Relaxed structures: Fm-3m Cu(111) on Cmcm SnSe(010)

10 cells of Cu(111) on 3 of SnSe(010), with [1-21] along [100]; the film is strained by +0.5% and −2.7% in the plane and +0.7% along its normal. The learned potential PET-MAD placed the film on the substrate, for up to three pairs of terminations. DFT then relaxed up to 6 Å on each side of the interface, with the rest of the substrate held and the rest of the film rigid, and the same atoms of each slab alone.

The strained slab of Fm-3m Cu(111) alone (Cu60), relaxed in r2SCAN+rVV10:
60
Lattice="0 4.2553 0 -12.6852 0 0 0 0 24" pbc="T T F"
Cu -10.524 1.196 6.835
Cu -7.987 1.196 6.835
Cu -5.45 1.196 6.835
Cu -2.913 1.196 6.835
Cu -0.376 1.196 6.835
Cu -11.793 3.324 6.835
Cu -9.255 3.324 6.835
Cu -6.718 3.324 6.835
Cu -4.181 3.324 6.835
Cu -1.644 3.324 6.835
Cu -11.793 0.538 8.887
Cu -9.256 0.538 8.887
Cu -6.719 0.538 8.887
Cu -4.182 0.538 8.887
Cu -1.645 0.538 8.887
Cu -10.524 2.665 8.887
Cu -7.987 2.665 8.887
Cu -5.45 2.665 8.887
Cu -2.913 2.665 8.887
Cu -0.376 2.665 8.887
Cu -11.793 2.026 10.95
Cu -9.256 2.026 10.95
Cu -6.719 2.026 10.95
Cu -4.182 2.026 10.95
Cu -1.645 2.026 10.95
Cu -10.524 4.154 10.95
Cu -7.987 4.154 10.95
Cu -5.45 4.154 10.95
Cu -2.913 4.154 10.95
Cu -0.376 4.154 10.95
Cu -10.525 1.345 13.024
Cu -7.988 1.345 13.024
Cu -5.451 1.345 13.024
Cu -2.913 1.345 13.024
Cu -0.377 1.345 13.024
Cu -11.793 3.473 13.024
Cu -9.256 3.473 13.024
Cu -6.719 3.473 13.024
Cu -4.182 3.473 13.024
Cu -1.645 3.473 13.024
Cu -11.797 0.65 15.069
Cu -9.26 0.65 15.069
Cu -6.723 0.65 15.069
Cu -4.186 0.65 15.069
Cu -1.649 0.65 15.069
Cu -10.529 2.778 15.069
Cu -7.992 2.778 15.069
Cu -5.455 2.778 15.069
Cu -2.918 2.778 15.069
Cu -0.381 2.778 15.069
Cu -11.796 2.092 17.112
Cu -9.259 2.092 17.112
Cu -6.723 2.092 17.112
Cu -4.185 2.092 17.112
Cu -1.648 2.092 17.112
Cu -10.528 4.22 17.112
Cu -7.991 4.22 17.112
Cu -5.454 4.22 17.112
Cu -2.917 4.22 17.112
Cu -0.38 4.22 17.112
